Relaxed surfaces of Bi3Ga5O12 (Ia-3d)

Miller indices refer to the conventional cell with roughly a = 12.5 Å. A slab's termination, or an adsorbate's site, needn't be the most stable one. Unless it was free, the lattice is the bulk crystal's, which may come from another functional.

A (110) slab with Bi9Ga3O18 beyond the crystal's formula (Bi24Ga28O78), relaxed in r2SCAN:
130
Lattice="10.8546 0 0 -3.6182 10.2338 0 0 0 29.9698" pbc="T T F"
Bi -1.006 4.768 7.465
Bi 2.758 5.239 7.482
O 1.386 3.697 7.671
O 0.413 6.313 7.651
O 7.208 3.136 7.772
Bi 6.413 4.916 8.526
Bi -0.91 10.195 8.589
O 4.118 4.299 8.786
O 8.555 5.802 8.758
O 3.101 10.228 9.025
O 5.927 10.16 9.04
Bi 8.054 1.762 9.294
O -0.791 3.755 9.339
O 2.567 6.368 9.292
Ga 0.804 6.969 9.328
Ga 0.969 3.179 9.391
Bi 4.489 8.59 9.433
O 1.189 1.374 9.646
O 0.603 8.787 9.572
O 3.986 1.12 9.783
O -2.213 9.041 9.77
O 7.28 4.138 10.4
O 5.272 6.132 10.396
Ga 3.644 5.076 10.536
Ga 1.805 10.223 10.498
Ga 7.217 10.224 10.484
Ga 9.028 5.15 10.554
O 1.973 3.966 10.719
O -0.164 6.202 10.702
O 6.674 1.447 11.184
O 5.894 8.769 11.235
O 3.021 8.809 11.267
O 9.705 1.288 11.471
Bi 2.828 1.899 11.596
O 4.502 3.575 11.589
O 8.118 6.648 11.553
Ga 6.278 6.997 11.642
Bi -1.05 8.305 11.585
Ga 6.322 3.175 11.658
O -2.46 10.073 12.139
O 4.31 0.08 12.153
O -1.36 4.277 12.229
O 3.107 5.919 12.235
Ga 2.719 7.671 12.722
Bi 8.234 0.018 12.775
Ga -0.866 2.574 12.759
Bi 0.916 5.139 12.759
O 0.883 2.77 13.279
O 0.971 7.451 13.269
O 6.711 3.635 13.4
O 5.921 6.572 13.416
Ga 4.556 0.638 13.885
O 3.526 2.19 13.949
Bi 4.519 4.381 13.899
Bi 8.132 5.84 13.929
O -1.699 8.036 13.938
Ga -2.731 9.583 13.886
O 8.917 1.84 14.115
O 3.741 8.355 14.123
O 6.304 9.315 14.21
O 6.342 0.933 14.293
O 2.285 4.511 14.804
O -0.484 5.742 14.805
Ga 1.809 2.558 14.985
Ga 7.236 2.558 14.985
Ga 0 7.675 14.985
Ga 5.427 7.675 14.985
O 1.333 0.606 15.166
O 0.484 9.609 15.165
O 8.131 4.184 15.676
O 4.551 6.036 15.76
O 7.113 6.996 15.847
O 5.555 3.277 15.855
O 0.092 2.927 16.02
O 1.699 7.315 16.031
Bi 2.723 9.51 16.041
Bi 9.954 0.736 16.07
Ga -0.938 4.479 16.085
Ga 2.731 5.768 16.084
O 7.762 1.482 16.569
O 4.933 8.778 16.554
O 2.735 2.347 16.691
O -0.971 7.9 16.701
Ga 4.484 2.543 17.21
Bi 6.239 5.098 17.195
Ga 8.135 7.679 17.248
Bi -0.916 10.212 17.211
O 4.979 0.84 17.741
O -3.107 9.432 17.735
O -0.692 5.037 17.817
O 2.46 5.278 17.831
Ga 8.151 1.942 18.312
Ga 4.576 8.354 18.327
O 9.97 1.542 18.381
Bi 0.79 3.218 18.374
Bi 1.05 7.046 18.385
O 2.736 8.702 18.417
O 4.768 3.829 18.499
O 7.834 6.542 18.703
O 4.961 6.581 18.735
O 7.799 3.67 18.786
O 1.646 1.151 19.251
O 0.164 9.148 19.268
Ga 10.829 0.041 19.433
Ga 1.827 10.201 19.416
Ga -1.805 5.128 19.472
Ga 3.638 5.127 19.485
O 7.193 0.979 19.57
O 5.583 9.218 19.574
O -0.368 3.996 20.186
O 2.213 6.31 20.2
O 2.43 3.743 20.324
O -0.603 6.564 20.398
Bi 6.365 6.76 20.537
O 4.409 1.362 20.631
Ga 2.649 1.938 20.579
Ga -0.804 8.381 20.641
Bi 6.419 3.355 20.676
O -2.567 8.983 20.677
O 7.754 5.123 20.945
O 4.927 5.191 20.929
O 10.355 0.818 21.184
O 2.299 9.549 21.212
Bi 8.06 0.201 21.444
Bi 0.91 5.156 21.38
O 7.265 1.981 22.198
O 2.232 1.42 22.299
O -0.413 9.037 22.319
Bi 4.624 0.349 22.505
Bi -2.758 10.111 22.488

A (110) slab with Bi6O10 beyond the crystal's formula (Bi18Ga20O58, net moment 2 μB), relaxed in r2SCAN:
96
Lattice="10.8546 0 0 -3.6182 10.2338 0 0 0 26.0459" pbc="T T F"
O 3.429 1.722 7.408
Bi -0.746 4.897 7.704
Bi 2.87 5.603 7.686
O 0.511 6.58 7.93
O 4.506 7.231 7.851
O 1.319 4.012 8.003
O 6.34 2.854 8.424
Bi 2.692 0.104 8.618
Ga 4.553 2.484 8.565
Bi 6.477 5.11 8.894
O 4.076 4.287 9.015
O 8.625 5.793 9.015
O 3.078 10.101 9.228
O 5.864 10.063 9.282
Bi 7.988 1.635 9.496
Ga 0.999 3.207 9.622
O -0.782 3.749 9.567
Bi 4.464 8.447 9.571
O 2.617 6.388 9.676
Ga 0.876 7.04 9.677
O 1.212 1.375 9.801
O 4.127 1.202 9.939
O 0.618 8.816 10.015
O -2.315 9.006 10.095
O 7.363 4.14 10.649
O 5.331 6.14 10.563
Ga 7.212 10.191 10.687
Ga -1.745 5.082 10.799
Ga 3.603 5.05 10.825
Ga 1.828 10.149 10.793
O 1.979 3.942 11.009
O -0.122 6.201 10.98
O 6.749 1.435 11.299
O 9.734 1.256 11.647
O 3.057 8.814 11.635
O 5.994 8.76 11.61
Bi -1.126 8.291 11.722
O 4.589 3.645 11.838
O 8.158 6.608 11.776
Ga 6.391 3.146 11.875
Ga 6.348 6.967 11.875
Bi 2.731 1.828 11.999
O 4.376 0.186 12.404
O -1.22 4.208 12.431
O 3.182 5.901 12.511
O -2.33 10.222 12.466
Ga -0.844 2.504 12.99
Bi 0.879 5.135 13.023
Bi 4.762 10.064 13.023
Ga 2.786 7.636 13.056
O 0.924 2.708 13.535
O 6.711 3.488 13.642
O 5.868 6.464 13.579
O 1.054 7.423 13.615
Bi 4.614 4.492 14.046
Ga 4.591 0.601 14.171
O 3.521 2.134 14.208
Ga -2.644 9.602 14.171
Bi 8.09 5.973 14.324
O -1.701 8.015 14.269
O 8.99 1.855 14.411
O 3.87 8.313 14.399
O 6.403 9.339 14.436
O 6.324 0.834 14.747
O 2.37 4.495 15.036
O -0.46 5.724 15.066
Ga 1.867 2.595 15.22
Ga 0.054 7.626 15.247
Ga 7.322 2.569 15.253
Ga 5.46 7.712 15.359
O 0.36 9.588 15.397
O 1.415 0.602 15.483
O 8.176 4.154 16.031
O 7.019 6.855 15.951
O 5.67 3.384 16.107
O 4.535 6.074 16.245
O 0.277 3.078 16.37
Ga -0.918 4.503 16.369
Ga 2.736 5.665 16.424
Bi 9.806 0.65 16.475
O 1.632 7.163 16.479
Bi 2.93 9.833 16.55
O 7.784 1.407 16.818
O 5.131 9.026 16.764
O 2.744 2.403 17.031
O -0.778 7.846 17.031
Bi -0.85 10.1 17.152
Bi 6.227 5.103 17.428
Ga 4.603 2.555 17.481
O 4.85 0.747 17.622
O 2.084 5.094 18.043
O -0.606 5 18.116
O 0.112 1.016 18.194
Bi 0.562 6.746 18.342
Bi 1.101 3.102 18.36
O 4.947 3.869 18.638

A (110) slab with Bi5Ga3O12 beyond the crystal's formula (Bi20Ga28O72), relaxed in r2SCAN:
120
Lattice="10.8546 0 0 -3.6182 10.2338 0 0 0 29.9698" pbc="T T F"
Bi -0.609 4.716 7.222
O 1.12 3.637 7.404
O 0.101 6.556 7.692
Bi -0.913 10.165 8.568
O 9.489 0.029 9.119
O 3.047 10.156 9.062
Ga 0.999 3.223 9.182
O -0.791 3.959 9.253
Ga 0.866 6.942 9.301
Bi 8.082 1.59 9.357
O 2.642 6.613 9.547
Bi 4.299 8.313 9.489
O 1.211 1.43 9.624
O 0.554 8.79 9.641
O 3.994 1.166 9.716
O -2.262 9.043 9.734
O 2.178 3.959 10.399
O 7.553 4.022 10.356
O 5.118 6.239 10.402
Ga 10.808 0.012 10.488
Ga 1.779 10.228 10.498
O -0.305 6.259 10.611
Ga -1.758 4.981 10.695
Ga 3.519 5.292 10.662
O 6.719 1.455 11.15
O 3.033 8.814 11.346
O 5.885 8.768 11.254
O 9.622 1.413 11.356
Bi 2.869 1.987 11.46
Ga 6.414 3.262 11.542
O 4.57 3.654 11.507
O 8.092 6.594 11.502
Bi -1.089 8.242 11.499
Ga 6.269 6.982 11.604
O 4.318 0.14 12.114
O -2.536 10.128 12.109
O -1.296 4.296 12.395
O 3.102 5.905 12.412
Ga -0.88 2.54 12.781
Ga 2.683 7.667 12.775
Bi 4.611 10.188 12.754
Bi 0.885 5.121 13.041
O 0.873 2.777 13.29
O 0.93 7.474 13.289
O 6.711 3.636 13.366
O 5.945 6.567 13.405
Ga 4.557 0.686 13.843
Ga -2.744 9.573 13.839
O 3.533 2.231 13.949
Bi 4.565 4.349 13.873
Bi 8.093 5.842 13.928
O -1.732 8.014 13.961
O 8.913 1.822 14.134
O 3.755 8.389 14.119
O 6.304 9.303 14.228
O 6.34 0.927 14.293
O -0.427 5.707 14.848
O 2.228 4.523 14.851
Ga 1.809 2.558 14.985
Ga 7.236 2.558 14.985
Ga 0 7.675 14.985
Ga 5.427 7.675 14.985
O 1.39 0.594 15.119
O 0.427 9.644 15.121
O 8.133 4.19 15.677
O 4.55 6.048 15.742
O 5.56 3.294 15.836
O 7.1 6.962 15.851
O 0.085 2.886 16.021
O 1.732 7.337 16.008
Bi 2.762 9.509 16.042
Bi 9.908 0.768 16.097
Ga -0.939 4.431 16.127
Ga 2.744 5.778 16.131
O 7.762 1.481 16.603
O 4.909 8.784 16.565
O 2.745 2.339 16.68
O -0.93 7.877 16.681
Bi -0.885 10.23 16.928
Ga 4.498 2.577 17.188
Bi 6.243 5.163 17.216
Ga -2.683 7.684 17.195
O 4.914 0.821 17.574
O -3.102 9.446 17.557
O -0.7 4.976 17.856
O 2.536 5.223 17.86
Ga 8.059 1.855 18.427
Ga 4.586 8.369 18.366
O 9.903 1.463 18.463
Bi 0.75 3.13 18.51
Bi 1.089 7.108 18.471
O 2.763 8.757 18.468
O 4.851 3.704 18.614
O 7.821 6.536 18.623
O 4.969 6.583 18.715
O 7.754 3.662 18.82
Ga 5.376 0.136 19.275
Ga -3.519 10.059 19.308
O 0.305 9.092 19.359
Ga -1.779 5.123 19.472
Ga 3.664 5.105 19.482
O 6.92 1.095 19.614
O 1.441 1.158 19.571
O 5.737 9.111 19.568
O 2.262 6.308 20.235
O 2.407 3.687 20.346
O -0.376 3.951 20.254
O -0.554 6.561 20.328
O -2.642 8.738 20.423
Bi 6.555 7.038 20.481
Bi 6.39 3.527 20.613
O 4.409 1.158 20.716
Ga -0.866 8.409 20.669
Ga 2.619 1.894 20.788
O 4.984 5.088 20.851
O 7.808 5.194 20.907
Bi 0.913 5.186 21.402
O -0.101 8.795 22.278
O 2.498 1.48 22.566
Bi 4.227 0.401 22.748

A (110) slab with Bi6Ga2O12 beyond the crystal's formula (Bi18Ga22O60), relaxed in r2SCAN:
100
Lattice="10.8546 0 0 -3.6182 10.2338 0 0 0 26.0459" pbc="T T F"
O 5.386 3.564 7.251
O 7.278 6.67 7.251
Bi 9.911 0.152 7.679
Bi 2.752 10.081 7.679
O 7.819 1.316 7.936
O 4.844 8.918 7.936
O 2.634 2.307 8.365
Bi 6.332 5.117 8.407
O -0.825 7.927 8.365
Ga 4.381 2.766 8.506
Ga -2.572 7.467 8.506
Bi 2.714 0 8.918
O 4.992 0.95 8.958
O -3.183 9.284 8.958
O -0.513 5.14 9.291
O 2.322 5.094 9.291
O 9.898 1.186 9.547
O 2.766 9.047 9.547
Bi 1.061 3.412 9.554
Bi 0.748 6.822 9.554
Ga 8.185 1.927 9.672
Ga 4.479 8.307 9.672
O 7.879 3.702 9.941
O 4.784 6.532 9.941
O 4.78 3.757 10.06
O 7.884 6.476 10.06
O 1.664 0.912 10.658
O 0.145 9.322 10.658
Ga -1.777 5.064 10.758
Ga 3.586 5.169 10.758
Ga 5.458 0.047 10.863
O 7.106 1.133 10.95
O 5.558 9.101 10.95
Ga 7.206 10.187 10.863
O 2.252 3.618 11.477
O -0.443 6.615 11.477
O -0.641 3.806 11.689
O 2.45 6.428 11.689
O 4.502 1.512 11.827
Bi 6.154 3.216 11.766
Bi 6.51 7.018 11.766
O -2.693 8.721 11.827
Ga 2.661 1.879 11.913
Ga -0.852 8.355 11.913
O 4.8 4.998 12.372
O 7.863 5.236 12.372
O 10.303 0.841 12.459
O 2.36 9.393 12.459
Bi 8.141 0 13.023
Ga -0.9 2.565 13.023
Bi 0.905 5.117 13.023
Ga 2.709 7.669 13.023
O 8.213 2.319 13.587
O 4.451 7.915 13.587
O 2.315 1.483 13.674
O -0.506 8.75 13.674
Ga 4.543 4.54 14.133
Ga 8.121 5.694 14.133
O 5.502 2.927 14.218
O 7.162 7.307 14.218
Bi 4.446 0.802 14.28
Bi -2.637 9.432 14.28
O 0.183 3.223 14.357
O 1.626 7.011 14.357
O 2.766 4.346 14.569
O -0.957 5.888 14.569
O 6.728 0.599 15.096
O 5.936 9.635 15.096
Ga 7.202 2.514 15.182
Ga 5.461 7.72 15.182
Ga 1.749 2.572 15.288
Ga 0.06 7.662 15.288
O 7.541 4.431 15.388
O 5.122 5.802 15.388
O 3.478 1.916 15.986
O -1.669 8.318 15.986
O 0.864 0.987 16.105
O 0.945 9.246 16.105
Ga 9.943 0.683 16.374
Ga 2.721 9.551 16.374
O 8.674 2.052 16.498
Bi -0.755 4.696 16.492
Bi 2.564 5.537 16.492
O 3.99 8.182 16.498
O 1.399 3.788 16.755
O 0.41 6.445 16.755
O 6.196 2.652 17.088
Bi 6.332 5.117 17.128
O 6.468 7.581 17.088
Ga 4.279 2.623 17.539
Ga -2.47 7.611 17.539
Bi 2.714 0 17.639
O 4.131 4.423 17.681
O 8.533 5.811 17.681
O 9.489 0.136 18.109
O 3.175 10.098 18.109
Bi 7.694 1.72 18.367
Bi 4.969 8.514 18.367
O 3.862 1.409 18.795
O -2.053 8.825 18.795

A (110) slab with Bi9Ga3O16 beyond the crystal's formula (Bi24Ga28O76), relaxed in r2SCAN:
128
Lattice="10.8546 0 0 -3.6182 10.2338 0 0 0 29.9698" pbc="T T F"
Bi -0.976 4.875 7.488
Bi 2.785 5.359 7.488
O 1.366 3.81 7.661
O 0.443 6.424 7.661
Bi 6.332 5.117 8.461
Bi 2.714 0 8.591
O 4.086 4.348 8.777
O 8.578 5.886 8.777
O 9.52 0.015 9.062
O 3.144 10.219 9.062
O -0.796 3.773 9.33
O 2.605 6.46 9.33
Bi 8.11 1.709 9.391
Ga 0.98 3.219 9.362
Ga 0.83 7.015 9.362
Bi 4.554 8.525 9.391
O 1.203 1.408 9.611
O 0.606 8.825 9.611
O 4.018 1.151 9.772
O -2.209 9.082 9.772
O 7.357 4.175 10.436
O 5.307 6.059 10.436
Ga -0.009 0.023 10.497
Ga 3.642 5.074 10.547
Ga 9.022 5.16 10.547
Ga 1.818 10.211 10.497
O 1.97 3.999 10.711
O -0.161 6.235 10.711
O 6.735 1.472 11.189
O 5.928 8.761 11.189
O 9.649 1.384 11.347
O 3.014 8.85 11.347
Bi 2.862 1.919 11.583
Ga 6.363 3.229 11.64
O 4.522 3.561 11.581
O 8.141 6.673 11.581
Ga 6.301 7.005 11.64
Bi -1.053 8.315 11.583
O 4.313 0.125 12.144
O -2.504 10.109 12.144
O -1.325 4.313 12.253
O 3.134 5.921 12.253
Ga -0.889 2.575 12.738
Ga 2.698 7.659 12.738
Bi 8.141 0 12.8
Bi 0.905 5.117 12.765
O 0.861 2.774 13.273
O 0.948 7.46 13.273
O 6.723 3.647 13.411
O 5.941 6.587 13.411
Ga 4.554 0.644 13.887
O 3.521 2.192 13.945
Bi 4.522 4.388 13.9
Bi 8.142 5.845 13.9
O -1.712 8.042 13.945
Ga -2.745 9.59 13.887
O 8.916 1.853 14.109
O 3.748 8.38 14.109
O 6.361 0.924 14.244
O 6.303 9.31 14.244
O 2.29 4.5 14.809
O -0.481 5.734 14.809
Ga 1.809 2.558 14.985
Ga 7.236 2.558 14.985
Ga 0 7.675 14.985
Ga 5.427 7.675 14.985
O 1.328 0.617 15.161
O 0.481 9.617 15.161
O 8.112 4.193 15.726
O 4.552 6.041 15.726
O 5.557 3.263 15.861
O 7.107 6.97 15.861
O 0.097 2.925 16.025
O 1.712 7.309 16.025
Bi 9.951 0.728 16.069
Ga -0.936 4.473 16.083
Ga 2.745 5.761 16.083
Bi 2.712 9.505 16.069
O 7.75 1.47 16.559
O 4.914 8.764 16.559
O 2.757 2.343 16.697
O -0.948 7.891 16.697
Bi 2.714 0 17.205
Ga 4.507 2.542 17.232
Bi 6.332 5.117 17.17
Ga -2.698 7.692 17.232
O 4.943 0.804 17.717
O -3.134 9.43 17.717
O -0.695 4.992 17.826
O 2.504 5.242 17.826
Ga 8.11 1.888 18.329
Ga 4.554 8.346 18.329
O 9.95 1.556 18.389
Bi 0.756 3.198 18.386
Bi 1.053 7.036 18.386
O 2.713 8.678 18.389
O 4.823 3.733 18.623
O 7.84 6.501 18.623
O 7.737 3.644 18.781
O 4.926 6.589 18.781
O 1.648 1.118 19.259
O 0.161 9.115 19.259
Ga 10.831 0.043 19.423
Ga 1.833 10.191 19.423
O 7.116 0.942 19.534
Ga -1.818 5.139 19.473
Ga 3.627 5.094 19.473
O 5.548 9.292 19.534
O -0.4 3.966 20.198
O 2.209 6.268 20.198
O 2.416 3.708 20.359
O -0.606 6.525 20.359
O 4.414 1.344 20.64
Ga 2.639 1.898 20.607
Bi 6.363 3.408 20.578
Bi 6.3 6.826 20.578
Ga -0.83 8.335 20.607
O -2.605 8.89 20.64
O 4.953 5.102 20.907
O 7.711 5.132 20.907
O 10.387 0.769 21.193
O 2.277 9.465 21.193
Bi 0.905 5.117 21.379
Bi 8.141 0 21.509
O 2.252 1.307 22.309
O -0.443 8.927 22.309
Bi 4.594 0.242 22.482
Bi -2.785 9.992 22.482
